Relaxed structures from a DFT study of dicobalt hexacarbonyl tert-butylacetylene adsorbed on TiN(111), with a full layer of O in the places of the next N, and H on one O in three

They can include metastable forms and reference structures, such as a clean host or a free molecule. Learned potentials proposed many of the starting structures, and made any amorphous part.

A slab (C12Co2H17N63O48Ti84), relaxed in r2SCAN+rVV10 with the first 84 atoms held:
226
Lattice="13.6884 0 0 -6.8442 11.8545 0 0 0 34" pbc="T T F"
O 4.563 0 5
O 1.629 0.565 5
O 12.385 1.129 5
O 9.452 1.694 5
O 6.518 2.258 5
O 3.585 2.822 5
O 0.652 3.387 5
O -2.281 3.951 5
O 8.474 4.516 5
O 5.541 5.08 5
O 2.607 5.645 5
O -0.326 6.21 5
O -3.259 6.774 5
O 7.496 7.338 5
O 4.563 7.903 5
O 1.63 8.467 5
O -1.304 9.032 5
O -4.237 9.597 5
O 6.518 10.161 5
O 3.585 10.726 5
O 0.652 11.29 5
Ti 9.126 0 5.95
Ti 6.192 0.565 5.95
Ti 3.259 1.129 5.95
Ti 0.326 1.694 5.95
Ti 11.081 2.258 5.95
Ti 8.148 2.822 5.95
Ti 5.215 3.387 5.95
Ti 2.281 3.951 5.95
Ti -0.652 4.516 5.95
Ti 10.103 5.08 5.95
Ti 7.17 5.645 5.95
Ti 4.237 6.21 5.95
Ti 1.304 6.774 5.95
Ti -1.63 7.338 5.95
Ti -4.563 7.903 5.95
Ti 6.192 8.467 5.95
Ti 3.259 9.032 5.95
Ti 0.326 9.597 5.95
Ti -2.607 10.161 5.95
Ti -5.541 10.726 5.95
Ti 5.215 11.29 5.95
N 0 0 7.17
N 10.755 0.565 7.17
N 7.822 1.129 7.17
N 4.889 1.694 7.17
N 1.956 2.258 7.17
N -0.978 2.822 7.17
N 9.777 3.387 7.17
N 6.844 3.951 7.17
N 3.911 4.516 7.17
N 0.978 5.08 7.17
N -1.956 5.645 7.17
N 8.8 6.21 7.17
N 5.867 6.774 7.17
N 2.933 7.338 7.17
N 0 7.903 7.17
N -2.933 8.467 7.17
N 7.822 9.032 7.17
N 4.889 9.597 7.17
N 1.956 10.161 7.17
N -0.978 10.726 7.17
N -3.911 11.29 7.17
Ti 4.563 0 8.389
Ti 1.629 0.565 8.389
Ti 12.385 1.129 8.389
Ti 9.452 1.694 8.389
Ti 6.518 2.258 8.389
Ti 3.585 2.822 8.389
Ti 0.652 3.387 8.389
Ti -2.281 3.951 8.389
Ti 8.474 4.516 8.389
Ti 5.541 5.08 8.389
Ti 2.607 5.645 8.389
Ti -0.326 6.21 8.389
Ti -3.259 6.774 8.389
Ti 7.496 7.338 8.389
Ti 4.563 7.903 8.389
Ti 1.63 8.467 8.389
Ti -1.304 9.032 8.389
Ti -4.237 9.597 8.389
Ti 6.518 10.161 8.389
Ti 3.585 10.726 8.389
Ti 0.652 11.29 8.389
N 9.124 0.001 9.613
N 6.2 0.565 9.613
N 3.261 1.125 9.611
N 0.324 1.695 9.612
N 11.087 2.258 9.613
N 8.15 2.818 9.613
N 5.214 3.389 9.613
N 2.289 3.952 9.613
N -0.65 4.512 9.612
N 10.102 5.082 9.613
N 7.177 5.645 9.614
N 4.24 6.205 9.613
N 1.304 6.774 9.613
N -1.622 7.339 9.612
N -4.561 7.898 9.612
N 6.191 8.468 9.613
N 3.266 9.031 9.614
N 0.329 9.592 9.611
N -2.607 10.162 9.611
N -5.534 10.725 9.611
N 5.215 11.285 9.612
Ti 10.758 0.564 10.836
Ti 4.895 1.691 10.832
Ti 1.96 2.257 10.832
Ti -0.974 2.822 10.85
Ti 9.782 3.384 10.836
Ti 6.849 3.95 10.836
Ti 0.984 5.076 10.836
Ti -1.951 5.644 10.832
Ti 5.872 6.77 10.836
Ti 2.938 7.336 10.836
Ti 0.008 7.901 10.85
Ti -2.928 8.464 10.832
Ti 7.825 9.03 10.833
Ti 1.962 10.157 10.835
Ti -0.971 10.723 10.831
Ti -3.905 11.289 10.847
Ti -6.84 11.851 10.831
Ti 7.827 1.128 10.852
Ti 3.916 4.516 10.853
Ti 8.805 6.209 10.853
Ti 4.894 9.595 10.851
N 1.642 0.556 12.061
N 12.387 1.139 12.064
N 9.443 1.688 12.07
N 6.532 2.247 12.068
N 3.591 2.832 12.067
N 0.645 3.383 12.064
N -2.27 3.941 12.067
N 8.479 4.526 12.071
N 5.534 5.075 12.071
N 2.622 5.634 12.071
N -0.319 6.22 12.067
N -3.266 6.768 12.067
N 7.509 7.328 12.07
N 4.569 7.911 12.072
N 1.622 8.46 12.069
N -1.288 9.02 12.064
N -4.229 9.604 12.061
N 6.509 10.154 12.064
N 3.596 10.715 12.068
N 0.659 11.299 12.069
N -2.288 11.849 12.062
Ti 3.277 1.203 13.248
Ti 0.385 1.649 13.233
Ti 5.278 3.333 13.249
Ti -0.634 4.591 13.249
Ti 1.37 6.717 13.25
Ti -2.542 10.109 13.241
Ti -5.607 10.693 13.235
Ti 5.232 11.364 13.245
Ti 6.117 0.536 13.251
Ti 11.007 2.229 13.257
Ti 8.166 2.898 13.255
Ti 2.208 3.921 13.256
Ti 10.168 5.028 13.251
Ti 7.096 5.617 13.259
Ti 4.256 6.284 13.26
Ti -1.704 7.309 13.251
Ti -4.544 7.98 13.25
Ti 6.258 8.415 13.25
Ti 3.184 9.003 13.253
Ti 0.345 9.674 13.251
Ti 2.345 11.801 13.253
O 10.765 0.56 14.271
O 4.891 1.688 14.265
O 1.958 2.246 14.274
O 9.785 3.385 14.269
O 6.849 3.947 14.268
O 0.984 5.074 14.27
O -1.947 5.643 14.266
O 5.876 6.774 14.272
O 2.939 7.335 14.271
O -2.922 8.468 14.26
O 7.831 9.035 14.273
O 1.962 10.157 14.271
O -0.973 10.719 14.265
O -6.838 11.853 14.259
O 7.821 1.123 14.386
O -0.975 2.823 14.376
O 3.918 4.506 14.381
O 8.809 6.212 14.385
O 0.005 7.898 14.382
O 4.893 9.595 14.385
O -3.892 11.28 14.363
H 7.786 1.114 15.349
H -0.972 2.879 15.34
H 3.935 4.44 15.343
H 8.828 6.236 15.348
H 0.003 7.89 15.344
H 4.888 9.587 15.349
H -3.879 11.28 15.335
H 1.242 0.346 15.83
H 12.248 0.019 16.744
H 6.723 9.591 16.657
C 1.484 0.213 16.872
O 5.469 0.312 17.102
O 3.802 3.249 17.129
O -3.982 8.451 17.07
O -0.437 3.205 17.311
C -4 9.549 17.387
C -2.41 11.793 17.403
C 3.012 2.568 17.602
C 0.405 2.552 17.738
C 6.481 9.523 17.722
H 5.497 9.063 17.842
C 5.305 11.725 17.823
Co -4.006 11.208 17.975
H 4.369 11.194 18.016
C -5.938 11.61 17.989
H 7.212 8.863 18.189
H 12.08 0.848 18.303
Co 1.719 1.541 18.263
C 6.483 10.912 18.384
C -3.747 10.883 19.704
C 6.35 10.77 19.897
C 1.698 1.699 20.045
H 5.431 10.236 20.147
H 7.19 10.211 20.313
H 6.316 11.748 20.38
O -3.601 10.677 20.818
O 1.663 1.803 21.181

A slab (C12Co2H17N63O48Ti84), relaxed in r2SCAN+rVV10 with the first 84 atoms held:
226
Lattice="13.6884 0 0 -6.8442 11.8545 0 0 0 34" pbc="T T F"
O 4.563 0 5
O 1.629 0.565 5
O 12.385 1.129 5
O 9.452 1.694 5
O 6.518 2.258 5
O 3.585 2.822 5
O 0.652 3.387 5
O -2.281 3.951 5
O 8.474 4.516 5
O 5.541 5.08 5
O 2.607 5.645 5
O -0.326 6.21 5
O -3.259 6.774 5
O 7.496 7.338 5
O 4.563 7.903 5
O 1.63 8.467 5
O -1.304 9.032 5
O -4.237 9.597 5
O 6.518 10.161 5
O 3.585 10.726 5
O 0.652 11.29 5
Ti 9.126 0 5.95
Ti 6.192 0.565 5.95
Ti 3.259 1.129 5.95
Ti 0.326 1.694 5.95
Ti 11.081 2.258 5.95
Ti 8.148 2.822 5.95
Ti 5.215 3.387 5.95
Ti 2.281 3.951 5.95
Ti -0.652 4.516 5.95
Ti 10.103 5.08 5.95
Ti 7.17 5.645 5.95
Ti 4.237 6.21 5.95
Ti 1.304 6.774 5.95
Ti -1.63 7.338 5.95
Ti -4.563 7.903 5.95
Ti 6.192 8.467 5.95
Ti 3.259 9.032 5.95
Ti 0.326 9.597 5.95
Ti -2.607 10.161 5.95
Ti -5.541 10.726 5.95
Ti 5.215 11.29 5.95
N 0 0 7.17
N 10.755 0.565 7.17
N 7.822 1.129 7.17
N 4.889 1.694 7.17
N 1.956 2.258 7.17
N -0.978 2.822 7.17
N 9.777 3.387 7.17
N 6.844 3.951 7.17
N 3.911 4.516 7.17
N 0.978 5.08 7.17
N -1.956 5.645 7.17
N 8.8 6.21 7.17
N 5.867 6.774 7.17
N 2.933 7.338 7.17
N 0 7.903 7.17
N -2.933 8.467 7.17
N 7.822 9.032 7.17
N 4.889 9.597 7.17
N 1.956 10.161 7.17
N -0.978 10.726 7.17
N -3.911 11.29 7.17
Ti 4.563 0 8.389
Ti 1.629 0.565 8.389
Ti 12.385 1.129 8.389
Ti 9.452 1.694 8.389
Ti 6.518 2.258 8.389
Ti 3.585 2.822 8.389
Ti 0.652 3.387 8.389
Ti -2.281 3.951 8.389
Ti 8.474 4.516 8.389
Ti 5.541 5.08 8.389
Ti 2.607 5.645 8.389
Ti -0.326 6.21 8.389
Ti -3.259 6.774 8.389
Ti 7.496 7.338 8.389
Ti 4.563 7.903 8.389
Ti 1.63 8.467 8.389
Ti -1.304 9.032 8.389
Ti -4.237 9.597 8.389
Ti 6.518 10.161 8.389
Ti 3.585 10.726 8.389
Ti 0.652 11.29 8.389
N 9.126 0.002 9.613
N 6.2 0.564 9.612
N 3.261 1.124 9.611
N 0.324 1.695 9.613
N 11.088 2.258 9.614
N 8.151 2.818 9.612
N 5.214 3.388 9.611
N 2.288 3.952 9.611
N -0.651 4.512 9.613
N 10.102 5.082 9.614
N 7.178 5.645 9.613
N 4.239 6.206 9.611
N 1.302 6.776 9.612
N -1.623 7.338 9.613
N -4.561 7.899 9.613
N 6.191 8.469 9.613
N 3.267 9.033 9.612
N 0.328 9.592 9.612
N -2.609 10.161 9.613
N -5.535 10.725 9.613
N 5.218 11.287 9.613
Ti 10.76 0.563 10.835
Ti 4.895 1.689 10.831
Ti 1.959 2.257 10.832
Ti 9.784 3.384 10.836
Ti 6.849 3.949 10.834
Ti 3.917 4.515 10.848
Ti 0.982 5.077 10.831
Ti -1.952 5.644 10.837
Ti 5.872 6.769 10.834
Ti 2.937 7.339 10.83
Ti -2.928 8.463 10.835
Ti 7.825 9.031 10.834
Ti 1.962 10.158 10.833
Ti -0.975 10.723 10.833
Ti -6.837 11.851 10.838
Ti 7.828 1.128 10.851
Ti -0.972 2.821 10.854
Ti 8.805 6.209 10.853
Ti 0.005 7.903 10.85
Ti 4.895 9.597 10.851
Ti -3.906 11.289 10.85
N 1.641 0.553 12.066
N 12.391 1.139 12.073
N 9.446 1.688 12.07
N 6.532 2.248 12.064
N 3.591 2.831 12.061
N 0.644 3.381 12.066
N -2.269 3.941 12.071
N 8.48 4.525 12.07
N 5.532 5.077 12.063
N 2.62 5.636 12.062
N -0.321 6.22 12.067
N -3.268 6.767 12.07
N 7.509 7.329 12.069
N 4.569 7.914 12.066
N 1.622 8.463 12.065
N -1.291 9.021 12.068
N -4.231 9.605 12.069
N 6.51 10.155 12.069
N 3.6 10.716 12.069
N 0.659 11.299 12.066
N -2.287 11.846 12.063
Ti 6.122 0.536 13.247
Ti 3.273 1.199 13.234
Ti 5.282 3.343 13.233
Ti 2.21 3.925 13.246
Ti 1.368 6.721 13.243
Ti 6.258 8.414 13.25
Ti -2.542 10.108 13.248
Ti 2.347 11.802 13.25
Ti 0.394 1.643 13.252
Ti 11.007 2.231 13.261
Ti 8.165 2.896 13.254
Ti -0.632 4.591 13.25
Ti 10.168 5.028 13.256
Ti 7.096 5.616 13.252
Ti 4.256 6.286 13.25
Ti -1.705 7.31 13.254
Ti -4.544 7.978 13.255
Ti 3.184 9.004 13.251
Ti 0.344 9.674 13.25
Ti -5.615 10.696 13.253
Ti 5.235 11.367 13.256
O 10.762 0.56 14.27
O 4.896 1.688 14.261
O 1.973 2.258 14.276
O 9.782 3.384 14.271
O 6.847 3.944 14.272
O 0.992 5.081 14.265
O -1.946 5.642 14.269
O 5.87 6.771 14.264
O 2.937 7.334 14.26
O -2.926 8.466 14.27
O 7.828 9.029 14.27
O 1.962 10.157 14.266
O -0.972 10.724 14.27
O -6.832 11.853 14.272
O 7.829 1.121 14.371
O -0.968 2.823 14.381
O 3.913 4.524 14.368
O 8.797 6.205 14.387
O 0.007 7.9 14.381
O 4.892 9.589 14.384
O -3.906 11.284 14.384
H 7.825 1.11 15.338
H -0.924 2.863 15.344
H 3.869 4.5 15.337
H 8.746 6.196 15.349
H 0.012 7.901 15.344
H 4.883 9.564 15.346
H -3.915 11.257 15.347
H 4.082 2.561 15.839
H 1.906 0.861 16.782
C 4.024 2.862 16.875
O 0.395 3.764 16.938
H -2.421 11.837 16.97
O 6.872 5.62 17.063
O 3.717 6.89 17.187
O 7.349 1.414 17.251
C 1.461 3.926 17.32
C 3.457 5.809 17.448
C 6.266 4.747 17.481
C 6.568 2.161 17.638
C 1.865 0.704 17.864
Co 3.072 4.146 17.983
C -2.616 11.748 18.043
C 3.725 2.293 18.051
H -5.3 11.532 18.061
Co 5.398 3.338 18.16
H -3.013 10.751 18.247
H 1.104 1.374 18.266
C 3.23 0.96 18.525
H -1.661 11.842 18.561
C 2.707 4.364 19.713
C 5.624 3.417 19.929
C 3.093 0.893 20.044
H -4.101 11.758 20.347
H 2.375 1.631 20.405
H 4.051 1.078 20.532
O 2.475 4.485 20.824
O 5.76 3.448 21.062

A slab (C12Co2H17N63O48Ti84), relaxed in r2SCAN+rVV10 with the first 84 atoms held:
226
Lattice="13.6884 0 0 -6.8442 11.8545 0 0 0 34" pbc="T T F"
O 4.563 0 5
O 1.629 0.565 5
O 12.385 1.129 5
O 9.452 1.694 5
O 6.518 2.258 5
O 3.585 2.822 5
O 0.652 3.387 5
O -2.281 3.951 5
O 8.474 4.516 5
O 5.541 5.08 5
O 2.607 5.645 5
O -0.326 6.21 5
O -3.259 6.774 5
O 7.496 7.338 5
O 4.563 7.903 5
O 1.63 8.467 5
O -1.304 9.032 5
O -4.237 9.597 5
O 6.518 10.161 5
O 3.585 10.726 5
O 0.652 11.29 5
Ti 9.126 0 5.95
Ti 6.192 0.565 5.95
Ti 3.259 1.129 5.95
Ti 0.326 1.694 5.95
Ti 11.081 2.258 5.95
Ti 8.148 2.822 5.95
Ti 5.215 3.387 5.95
Ti 2.281 3.951 5.95
Ti -0.652 4.516 5.95
Ti 10.103 5.08 5.95
Ti 7.17 5.645 5.95
Ti 4.237 6.21 5.95
Ti 1.304 6.774 5.95
Ti -1.63 7.338 5.95
Ti -4.563 7.903 5.95
Ti 6.192 8.467 5.95
Ti 3.259 9.032 5.95
Ti 0.326 9.597 5.95
Ti -2.607 10.161 5.95
Ti -5.541 10.726 5.95
Ti 5.215 11.29 5.95
N 0 0 7.17
N 10.755 0.565 7.17
N 7.822 1.129 7.17
N 4.889 1.694 7.17
N 1.956 2.258 7.17
N -0.978 2.822 7.17
N 9.777 3.387 7.17
N 6.844 3.951 7.17
N 3.911 4.516 7.17
N 0.978 5.08 7.17
N -1.956 5.645 7.17
N 8.8 6.21 7.17
N 5.867 6.774 7.17
N 2.933 7.338 7.17
N 0 7.903 7.17
N -2.933 8.467 7.17
N 7.822 9.032 7.17
N 4.889 9.597 7.17
N 1.956 10.161 7.17
N -0.978 10.726 7.17
N -3.911 11.29 7.17
Ti 4.563 0 8.389
Ti 1.629 0.565 8.389
Ti 12.385 1.129 8.389
Ti 9.452 1.694 8.389
Ti 6.518 2.258 8.389
Ti 3.585 2.822 8.389
Ti 0.652 3.387 8.389
Ti -2.281 3.951 8.389
Ti 8.474 4.516 8.389
Ti 5.541 5.08 8.389
Ti 2.607 5.645 8.389
Ti -0.326 6.21 8.389
Ti -3.259 6.774 8.389
Ti 7.496 7.338 8.389
Ti 4.563 7.903 8.389
Ti 1.63 8.467 8.389
Ti -1.304 9.032 8.389
Ti -4.237 9.597 8.389
Ti 6.518 10.161 8.389
Ti 3.585 10.726 8.389
Ti 0.652 11.29 8.389
N 9.126 0.002 9.613
N 6.2 0.564 9.612
N 3.261 1.124 9.611
N 0.324 1.695 9.613
N 11.088 2.258 9.614
N 8.151 2.818 9.612
N 5.214 3.388 9.611
N 2.288 3.952 9.611
N -0.651 4.512 9.613
N 10.102 5.082 9.614
N 7.178 5.645 9.613
N 4.239 6.206 9.611
N 1.302 6.776 9.612
N -1.623 7.338 9.613
N -4.561 7.899 9.613
N 6.191 8.469 9.613
N 3.267 9.033 9.612
N 0.328 9.592 9.612
N -2.609 10.161 9.612
N -5.535 10.725 9.613
N 5.218 11.287 9.613
Ti 10.761 0.563 10.835
Ti 4.895 1.688 10.83
Ti 1.959 2.257 10.832
Ti 9.784 3.384 10.836
Ti 6.85 3.949 10.834
Ti 3.917 4.515 10.848
Ti 0.982 5.077 10.832
Ti -1.952 5.644 10.837
Ti 5.872 6.769 10.834
Ti 2.937 7.339 10.83
Ti -2.928 8.462 10.835
Ti 7.825 9.03 10.834
Ti 1.962 10.158 10.833
Ti -0.974 10.723 10.833
Ti -3.906 11.288 10.85
Ti -6.837 11.851 10.838
Ti 7.829 1.128 10.851
Ti -0.972 2.821 10.854
Ti 8.805 6.209 10.853
Ti 0.005 7.902 10.851
Ti 4.895 9.597 10.851
N 1.641 0.553 12.066
N 12.391 1.139 12.072
N 9.446 1.688 12.069
N 6.533 2.247 12.064
N 3.591 2.831 12.061
N 0.644 3.381 12.067
N -2.269 3.941 12.071
N 8.48 4.525 12.07
N 5.533 5.077 12.063
N 2.621 5.636 12.063
N -0.32 6.22 12.067
N -3.268 6.767 12.071
N 7.509 7.328 12.069
N 4.569 7.914 12.067
N 1.622 8.463 12.065
N -1.29 9.021 12.068
N -4.231 9.604 12.069
N 6.51 10.155 12.069
N 3.6 10.715 12.069
N 0.659 11.299 12.066
N -2.287 11.846 12.063
Ti 6.123 0.535 13.246
Ti 3.273 1.199 13.234
Ti 5.282 3.344 13.232
Ti 2.21 3.925 13.246
Ti 1.368 6.72 13.244
Ti -2.541 10.108 13.247
Ti 2.347 11.801 13.249
Ti 0.394 1.643 13.252
Ti 11.007 2.231 13.261
Ti 8.165 2.896 13.253
Ti -0.632 4.591 13.251
Ti 10.168 5.028 13.256
Ti 7.096 5.615 13.253
Ti 4.256 6.286 13.251
Ti -1.705 7.31 13.255
Ti -4.544 7.978 13.255
Ti 6.258 8.414 13.25
Ti 3.184 9.004 13.251
Ti 0.345 9.674 13.25
Ti -5.615 10.696 13.253
Ti 5.235 11.367 13.256
O 10.762 0.56 14.269
O 4.897 1.687 14.258
O 1.973 2.257 14.276
O 9.782 3.384 14.271
O 6.847 3.943 14.272
O 0.992 5.08 14.266
O -1.946 5.642 14.269
O 5.87 6.771 14.264
O 2.937 7.334 14.261
O -2.925 8.466 14.27
O 7.828 9.029 14.27
O 1.962 10.157 14.266
O -0.972 10.724 14.27
O -6.832 11.853 14.272
O 7.829 1.121 14.371
O -0.968 2.822 14.381
O 3.913 4.523 14.368
O 8.797 6.205 14.387
O 0.007 7.9 14.382
O 4.892 9.589 14.383
O -3.906 11.283 14.383
H 7.831 1.112 15.337
H -0.921 2.86 15.343
H 3.87 4.498 15.337
H 8.748 6.197 15.349
H 0.013 7.9 15.344
H 4.883 9.566 15.346
H -3.916 11.256 15.346
H 4.134 2.568 15.833
H 1.931 0.851 16.776
C 4.067 2.853 16.873
O 0.422 3.704 16.938
H -2.374 11.851 16.856
O 6.866 5.64 17.084
O 3.685 6.858 17.226
O 7.415 1.442 17.258
C 1.484 3.866 17.33
C 6.275 4.756 17.502
C 3.445 5.772 17.486
C 6.62 2.175 17.646
C 1.925 0.657 17.853
C -2.544 11.716 17.929
C 3.779 2.255 18.037
Co 3.089 4.097 18.001
H -5.226 11.477 18.026
H -2.93 10.709 18.102
Co 5.43 3.329 18.17
H 1.174 1.308 18.302
H -1.577 11.794 18.428
C 3.309 0.901 18.48
C 2.713 4.274 19.733
C 5.646 3.392 19.942
C 3.223 0.78 19.998
H -3.962 11.635 20.278
H 2.518 1.504 20.41
H 4.197 0.948 20.459
O 2.473 4.367 20.846
O 5.775 3.412 21.076

A slab (C12Co2H17N63O48Ti84), relaxed in r2SCAN+rVV10 with the first 84 atoms held:
226
Lattice="13.6884 0 0 -6.8442 11.8545 0 0 0 34" pbc="T T F"
O 4.563 0 5
O 1.629 0.565 5
O 12.385 1.129 5
O 9.452 1.694 5
O 6.518 2.258 5
O 3.585 2.822 5
O 0.652 3.387 5
O -2.281 3.951 5
O 8.474 4.516 5
O 5.541 5.08 5
O 2.607 5.645 5
O -0.326 6.21 5
O -3.259 6.774 5
O 7.496 7.338 5
O 4.563 7.903 5
O 1.63 8.467 5
O -1.304 9.032 5
O -4.237 9.597 5
O 6.518 10.161 5
O 3.585 10.726 5
O 0.652 11.29 5
Ti 9.126 0 5.95
Ti 6.192 0.565 5.95
Ti 3.259 1.129 5.95
Ti 0.326 1.694 5.95
Ti 11.081 2.258 5.95
Ti 8.148 2.822 5.95
Ti 5.215 3.387 5.95
Ti 2.281 3.951 5.95
Ti -0.652 4.516 5.95
Ti 10.103 5.08 5.95
Ti 7.17 5.645 5.95
Ti 4.237 6.21 5.95
Ti 1.304 6.774 5.95
Ti -1.63 7.338 5.95
Ti -4.563 7.903 5.95
Ti 6.192 8.467 5.95
Ti 3.259 9.032 5.95
Ti 0.326 9.597 5.95
Ti -2.607 10.161 5.95
Ti -5.541 10.726 5.95
Ti 5.215 11.29 5.95
N 0 0 7.17
N 10.755 0.565 7.17
N 7.822 1.129 7.17
N 4.889 1.694 7.17
N 1.956 2.258 7.17
N -0.978 2.822 7.17
N 9.777 3.387 7.17
N 6.844 3.951 7.17
N 3.911 4.516 7.17
N 0.978 5.08 7.17
N -1.956 5.645 7.17
N 8.8 6.21 7.17
N 5.867 6.774 7.17
N 2.933 7.338 7.17
N 0 7.903 7.17
N -2.933 8.467 7.17
N 7.822 9.032 7.17
N 4.889 9.597 7.17
N 1.956 10.161 7.17
N -0.978 10.726 7.17
N -3.911 11.29 7.17
Ti 4.563 0 8.389
Ti 1.629 0.565 8.389
Ti 12.385 1.129 8.389
Ti 9.452 1.694 8.389
Ti 6.518 2.258 8.389
Ti 3.585 2.822 8.389
Ti 0.652 3.387 8.389
Ti -2.281 3.951 8.389
Ti 8.474 4.516 8.389
Ti 5.541 5.08 8.389
Ti 2.607 5.645 8.389
Ti -0.326 6.21 8.389
Ti -3.259 6.774 8.389
Ti 7.496 7.338 8.389
Ti 4.563 7.903 8.389
Ti 1.63 8.467 8.389
Ti -1.304 9.032 8.389
Ti -4.237 9.597 8.389
Ti 6.518 10.161 8.389
Ti 3.585 10.726 8.389
Ti 0.652 11.29 8.389
N 9.125 0.001 9.613
N 6.2 0.564 9.613
N 3.261 1.124 9.612
N 0.325 1.695 9.614
N 11.088 2.257 9.613
N 8.151 2.817 9.611
N 5.213 3.388 9.611
N 2.288 3.951 9.612
N -0.651 4.511 9.612
N 10.103 5.082 9.612
N 7.178 5.646 9.612
N 4.239 6.206 9.611
N 1.302 6.776 9.612
N -1.623 7.339 9.613
N -4.56 7.9 9.612
N 6.192 8.47 9.613
N 3.267 9.033 9.612
N 0.328 9.593 9.613
N -2.609 10.163 9.613
N -5.534 10.725 9.614
N 5.217 11.286 9.613
Ti 10.761 0.562 10.835
Ti 4.895 1.689 10.834
Ti 1.961 2.256 10.835
Ti 9.784 3.384 10.834
Ti 6.85 3.95 10.83
Ti 3.917 4.515 10.848
Ti 0.981 5.077 10.831
Ti -1.951 5.643 10.834
Ti 5.872 6.771 10.832
Ti 2.938 7.338 10.832
Ti -2.928 8.466 10.836
Ti 7.826 9.029 10.838
Ti 1.962 10.157 10.834
Ti -0.974 10.724 10.835
Ti -6.839 11.851 10.835
Ti 7.828 1.127 10.851
Ti -0.974 2.821 10.851
Ti 8.806 6.209 10.851
Ti 0.005 7.902 10.85
Ti 4.895 9.595 10.853
Ti -3.907 11.289 10.853
N 1.642 0.553 12.07
N 12.391 1.137 12.072
N 9.446 1.687 12.067
N 6.532 2.247 12.064
N 3.589 2.832 12.064
N 0.643 3.381 12.066
N -2.268 3.94 12.068
N 8.483 4.524 12.064
N 5.534 5.075 12.06
N 2.619 5.634 12.062
N -0.321 6.22 12.066
N -3.267 6.769 12.067
N 7.51 7.33 12.066
N 4.57 7.912 12.067
N 1.621 8.462 12.066
N -1.292 9.023 12.07
N -4.23 9.608 12.072
N 6.511 10.155 12.072
N 3.599 10.714 12.069
N 0.658 11.3 12.068
N -2.289 11.849 12.069
Ti 0.391 1.64 13.25
Ti 8.169 2.895 13.246
Ti 5.269 3.33 13.232
Ti 10.168 5.026 13.248
Ti 7.101 5.622 13.235
Ti 4.255 6.283 13.244
Ti 1.368 6.721 13.243
Ti 6.12 0.538 13.255
Ti 3.279 1.205 13.251
Ti 11.007 2.23 13.256
Ti 2.207 3.923 13.253
Ti -0.633 4.593 13.251
Ti -1.705 7.311 13.252
Ti -4.543 7.98 13.252
Ti 6.255 8.411 13.252
Ti 3.186 9.002 13.251
Ti 0.345 9.674 13.251
Ti -2.543 10.109 13.255
Ti -5.615 10.696 13.259
Ti 5.233 11.365 13.259
Ti 2.346 11.8 13.25
O 10.761 0.561 14.269
O 4.9 1.695 14.272
O 1.962 2.258 14.264
O 9.782 3.385 14.27
O 6.854 3.948 14.259
O 0.985 5.081 14.261
O -1.949 5.642 14.269
O 5.872 6.76 14.276
O 2.938 7.328 14.265
O -2.926 8.464 14.271
O 7.827 9.024 14.273
O 1.963 10.155 14.267
O -0.97 10.723 14.271
O -6.836 11.853 14.27
O 7.832 1.124 14.371
O -0.969 2.821 14.384
O 3.905 4.514 14.368
O 8.808 6.207 14.383
O 0.006 7.899 14.381
O 4.891 9.588 14.381
O -3.906 11.295 14.387
H 7.84 1.126 15.338
H -0.947 2.825 15.347
H 3.922 4.559 15.337
H 8.831 6.217 15.346
H 0.008 7.896 15.344
H 4.855 9.536 15.343
H -3.909 11.346 15.35
H 5.871 4.604 15.837
H 7.24 7.02 16.772
C 5.572 4.624 16.875
H 8.466 4.643 16.907
O 4.184 8.099 16.939
O 3.235 1.435 17.076
O 1.546 4.392 17.214
O 7.466 1.527 17.255
C 4.175 7.022 17.326
C 4.019 2.153 17.495
C 2.584 4.793 17.473
C 6.621 2.202 17.644
C 7.416 7.07 17.851
C 8.555 4.842 17.98
C 6.109 5.001 18.044
Co 4.183 5.399 17.994
H 8.391 7.529 18.031
Co 5.3 3.204 18.168
H 9.491 5.374 18.165
H 6.654 7.724 18.28
H 8.611 3.879 18.49
C 7.37 5.675 18.498
C 3.94 5.741 19.726
C 5.265 2.977 19.938
C 7.451 5.803 20.016
H 8.385 6.291 20.303
H 6.625 6.401 20.404
H 7.419 4.823 20.495
O 3.804 5.96 20.838
O 5.262 2.844 21.073
